Relaxed structures from a DFT study of the Cu adatom on Al/Cu-terminated C2/m CuAl(20-1)

They can include metastable forms and reference structures, such as a clean host or a free molecule. Learned potentials proposed many of the starting structures, and made any amorphous part.

A slab (Al40Cu41), relaxed in r2SCAN with the first 35 atoms held:
81
Lattice="10.164 -5.9908 0 10.164 5.9908 0 0 0 23" pbc="T T F"
Cu 8.131 -3.924 6.5
Cu 12.197 -3.924 6.5
Cu 6.098 2.066 6.5
Cu 10.164 2.066 6.5
Cu 14.23 2.066 6.5
Al 4.066 -1.469 7.343
Al 8.131 -1.469 7.343
Al 12.197 -1.469 7.343
Al 16.262 -1.469 7.343
Al 10.164 4.522 7.343
Al 10.164 -4.449 7.852
Al 4.066 1.542 7.852
Al 8.131 1.542 7.852
Al 12.197 1.542 7.852
Al 16.262 1.542 7.852
Cu 2.033 0.058 8.049
Cu 6.098 0.058 8.049
Cu 10.164 0.058 8.049
Cu 14.23 0.058 8.049
Cu 18.295 0.058 8.049
Cu 8.131 -3.479 9.004
Cu 12.197 -3.479 9.004
Cu 6.098 2.512 9.004
Cu 10.164 2.512 9.004
Cu 14.23 2.512 9.004
Al 6.098 -1.962 9.31
Al 10.164 -1.962 9.31
Al 14.23 -1.962 9.31
Al 8.131 4.029 9.31
Al 12.197 4.029 9.31
Cu 4.066 -0.445 9.616
Cu 8.131 -0.445 9.616
Cu 12.197 -0.445 9.616
Cu 16.262 -0.445 9.616
Cu 10.164 5.545 9.616
Cu 4.066 1.938 10.462
Cu 10.163 -4.01 10.588
Cu 8.132 1.981 10.588
Cu 12.201 1.986 10.596
Cu 16.259 1.986 10.597
Al 2.025 0.499 10.812
Al 6.106 0.499 10.813
Al 10.172 0.508 10.796
Al 14.23 0.507 10.789
Al 18.287 0.508 10.796
Al 8.136 -2.483 11.29
Al 12.16 -2.464 11.284
Al 6.135 3.527 11.284
Al 10.16 3.508 11.29
Al 14.229 3.51 11.296
Cu 4.066 -0.056 12.115
Cu 8.148 -0.049 12.098
Cu 12.21 -0.043 12.111
Cu 16.249 -0.043 12.111
Cu 10.148 5.942 12.098
Al 14.229 -3.588 12.822
Al 10.178 -3.483 13.116
Al 6.1 -3.444 13.118
Al 8.117 2.507 13.116
Al 12.195 2.547 13.118
Al 2.032 -0.659 13.578
Al 6.099 -0.66 13.578
Al 10.173 -0.703 13.555
Al 14.23 -0.694 13.601
Al 18.286 -0.703 13.555
Cu 8.133 -2.06 13.662
Cu 12.223 -2.085 13.687
Cu 16.236 -2.086 13.687
Cu 4.066 -2.044 13.674
Cu 10.162 3.931 13.662
Cu 10.158 -5.574 14.492
Cu 8.138 0.416 14.492
Cu 12.195 0.429 14.489
Cu 16.264 0.429 14.489
Cu 4.066 0.486 14.529
Al 8.138 -4.209 14.79
Al 10.156 1.782 14.79
Al 14.23 1.8 14.788
Al 12.16 -4.203 14.896
Al 6.135 1.788 14.896
Cu 14.23 -2.87 15.05

A slab (Al40Cu41), relaxed in r2SCAN with the first 35 atoms held:
81
Lattice="10.164 -5.9908 0 10.164 5.9908 0 0 0 23" pbc="T T F"
Cu 8.131 -3.924 6.5
Cu 12.197 -3.924 6.5
Cu 6.098 2.066 6.5
Cu 10.164 2.066 6.5
Cu 14.23 2.066 6.5
Al 4.066 -1.469 7.343
Al 8.131 -1.469 7.343
Al 12.197 -1.469 7.343
Al 16.262 -1.469 7.343
Al 10.164 4.522 7.343
Al 10.164 -4.449 7.852
Al 4.066 1.542 7.852
Al 8.131 1.542 7.852
Al 12.197 1.542 7.852
Al 16.262 1.542 7.852
Cu 2.033 0.058 8.049
Cu 6.098 0.058 8.049
Cu 10.164 0.058 8.049
Cu 14.23 0.058 8.049
Cu 18.295 0.058 8.049
Cu 8.131 -3.479 9.004
Cu 12.197 -3.479 9.004
Cu 6.098 2.512 9.004
Cu 10.164 2.512 9.004
Cu 14.23 2.512 9.004
Al 6.098 -1.962 9.31
Al 10.164 -1.962 9.31
Al 14.23 -1.962 9.31
Al 8.131 4.029 9.31
Al 12.197 4.029 9.31
Cu 4.066 -0.445 9.616
Cu 8.131 -0.445 9.616
Cu 12.197 -0.445 9.616
Cu 16.262 -0.445 9.616
Cu 10.164 5.545 9.616
Cu 10.164 -4.048 10.471
Cu 4.061 1.987 10.62
Cu 8.132 1.988 10.591
Cu 12.197 1.988 10.593
Cu 16.265 1.986 10.598
Al 2.04 0.499 10.819
Al 6.101 0.512 10.793
Al 10.164 0.513 10.772
Al 14.229 0.507 10.79
Al 18.29 0.5 10.813
Al 8.104 -2.469 11.289
Al 12.239 -2.456 11.289
Al 6.07 3.5 11.301
Al 10.172 3.503 11.295
Al 14.234 3.504 11.291
Cu 4.084 -0.061 12.095
Cu 8.133 -0.048 12.103
Cu 12.197 -0.029 12.105
Cu 16.252 -0.046 12.102
Cu 10.167 5.91 12.099
Al 10.197 -3.63 12.83
Al 6.128 -3.49 13.127
Al 8.138 2.549 13.107
Al 12.202 2.559 13.118
Al 14.176 -3.486 13.187
Al 14.218 -0.693 13.545
Al 10.166 -0.616 13.495
Al 6.134 -0.727 13.55
Al 18.291 -0.661 13.569
Al 2.038 -0.628 13.62
Cu 4.077 -2.065 13.659
Cu 8.228 -2.103 13.712
Cu 16.256 -2.059 13.669
Cu 12.131 -2.036 13.701
Cu 10.17 3.953 13.675
Cu 10.123 -5.526 14.53
Cu 12.204 -4.293 14.547
Cu 4.126 0.378 14.488
Cu 8.151 0.433 14.483
Cu 12.191 0.447 14.494
Cu 16.25 0.411 14.502
Al 6.12 1.774 14.773
Al 10.167 1.824 14.813
Al 14.235 1.786 14.796
Al 8.083 -4.223 14.915
Al 10.292 -2.818 15.289

A slab (Al40Cu41), relaxed in r2SCAN with the first 35 atoms held:
81
Lattice="10.164 -5.9908 0 10.164 5.9908 0 0 0 23" pbc="T T F"
Cu 8.131 -3.924 6.5
Cu 12.197 -3.924 6.5
Cu 6.098 2.066 6.5
Cu 10.164 2.066 6.5
Cu 14.23 2.066 6.5
Al 4.066 -1.469 7.343
Al 8.131 -1.469 7.343
Al 12.197 -1.469 7.343
Al 16.262 -1.469 7.343
Al 10.164 4.522 7.343
Al 10.164 -4.449 7.852
Al 4.066 1.542 7.852
Al 8.131 1.542 7.852
Al 12.197 1.542 7.852
Al 16.262 1.542 7.852
Cu 2.033 0.058 8.049
Cu 6.098 0.058 8.049
Cu 10.164 0.058 8.049
Cu 14.23 0.058 8.049
Cu 18.295 0.058 8.049
Cu 8.131 -3.479 9.004
Cu 12.197 -3.479 9.004
Cu 6.098 2.512 9.004
Cu 10.164 2.512 9.004
Cu 14.23 2.512 9.004
Al 6.098 -1.962 9.31
Al 10.164 -1.962 9.31
Al 14.23 -1.962 9.31
Al 8.131 4.029 9.31
Al 12.197 4.029 9.31
Cu 4.066 -0.445 9.616
Cu 8.131 -0.445 9.616
Cu 12.197 -0.445 9.616
Cu 16.262 -0.445 9.616
Cu 10.164 5.545 9.616
Cu 10.147 -3.999 10.581
Cu 4.082 1.992 10.581
Cu 8.149 1.986 10.602
Cu 12.197 1.964 10.558
Cu 16.245 1.985 10.602
Al 2.033 0.569 10.687
Al 6.123 0.516 10.771
Al 10.167 0.495 10.81
Al 14.226 0.495 10.81
Al 18.27 0.516 10.771
Al 8.123 -2.493 11.296
Al 12.197 -2.49 11.3
Al 6.107 3.498 11.296
Al 10.167 3.497 11.322
Al 14.227 3.497 11.322
Cu 8.137 -0.067 12.107
Cu 12.197 -0.072 12.114
Cu 16.257 -0.067 12.107
Cu 4.129 -0.026 12.067
Cu 20.265 -0.026 12.067
Al 2.033 -0.809 12.978
Al 6.079 -3.514 13.136
Al 10.175 -3.531 13.126
Al 14.218 -3.531 13.125
Al 12.197 2.399 13.097
Al 8.151 2.477 13.137
Al 6.096 -0.761 13.564
Al 10.168 -0.755 13.576
Al 14.226 -0.755 13.576
Al 18.297 -0.761 13.564
Cu 4.008 -2.104 13.739
Cu 8.132 -2.12 13.672
Cu 12.197 -2.145 13.691
Cu 16.262 -2.12 13.672
Cu 10.222 3.887 13.739
Cu 10.198 -5.692 14.495
Cu 4.032 0.298 14.495
Cu 12.197 0.34 14.517
Cu 8.131 0.371 14.491
Cu 16.262 0.371 14.492
Al 12.197 -4.354 14.82
Al 8.154 -4.289 14.778
Al 6.076 1.702 14.778
Al 10.181 1.725 14.838
Al 14.212 1.725 14.838
Cu 2.033 -1.016 15.255

A slab (Al40Cu41), relaxed in r2SCAN with the first 35 atoms held:
81
Lattice="10.164 -5.9908 0 10.164 5.9908 0 0 0 23" pbc="T T F"
Cu 8.131 -3.924 6.5
Cu 12.197 -3.924 6.5
Cu 6.098 2.066 6.5
Cu 10.164 2.066 6.5
Cu 14.23 2.066 6.5
Al 4.066 -1.469 7.343
Al 8.131 -1.469 7.343
Al 12.197 -1.469 7.343
Al 16.262 -1.469 7.343
Al 10.164 4.522 7.343
Al 10.164 -4.449 7.852
Al 4.066 1.542 7.852
Al 8.131 1.542 7.852
Al 12.197 1.542 7.852
Al 16.262 1.542 7.852
Cu 2.033 0.058 8.049
Cu 6.098 0.058 8.049
Cu 10.164 0.058 8.049
Cu 14.23 0.058 8.049
Cu 18.295 0.058 8.049
Cu 8.131 -3.479 9.004
Cu 12.197 -3.479 9.004
Cu 6.098 2.512 9.004
Cu 10.164 2.512 9.004
Cu 14.23 2.512 9.004
Al 6.098 -1.962 9.31
Al 10.164 -1.962 9.31
Al 14.23 -1.962 9.31
Al 8.131 4.029 9.31
Al 12.197 4.029 9.31
Cu 4.066 -0.445 9.616
Cu 8.131 -0.445 9.616
Cu 12.197 -0.445 9.616
Cu 16.262 -0.445 9.616
Cu 10.164 5.545 9.616
Cu 12.197 1.939 10.462
Cu 10.168 -4.004 10.597
Cu 4.062 1.987 10.597
Cu 8.13 1.982 10.588
Cu 16.264 1.982 10.588
Al 2.033 0.508 10.789
Al 6.09 0.508 10.796
Al 10.156 0.5 10.812
Al 14.237 0.5 10.812
Al 18.303 0.508 10.796
Al 8.127 -2.482 11.29
Al 12.197 -2.48 11.296
Al 6.103 3.509 11.29
Al 10.127 3.527 11.284
Al 14.267 3.527 11.284
Cu 12.197 -0.054 12.116
Cu 4.052 -0.042 12.111
Cu 8.115 -0.047 12.098
Cu 16.278 -0.047 12.098
Cu 10.178 5.949 12.111
Al 12.196 2.405 12.823
Al 6.085 -3.48 13.116
Al 10.162 -3.441 13.117
Al 14.231 -3.441 13.117
Al 8.145 2.51 13.116
Al 2.033 -0.691 13.602
Al 6.089 -0.7 13.555
Al 10.163 -0.656 13.579
Al 14.23 -0.656 13.579
Al 18.304 -0.699 13.555
Cu 4.04 -2.082 13.686
Cu 8.129 -2.056 13.662
Cu 16.264 -2.056 13.662
Cu 12.197 -2.04 13.674
Cu 10.189 3.909 13.686
Cu 10.162 -5.558 14.488
Cu 4.067 0.433 14.488
Cu 8.124 0.42 14.491
Cu 16.269 0.42 14.491
Cu 12.197 0.489 14.53
Al 8.125 -4.205 14.789
Al 12.197 -4.187 14.788
Al 6.105 1.786 14.789
Al 10.128 1.792 14.897
Al 14.266 1.792 14.897
Cu 12.197 3.126 15.05
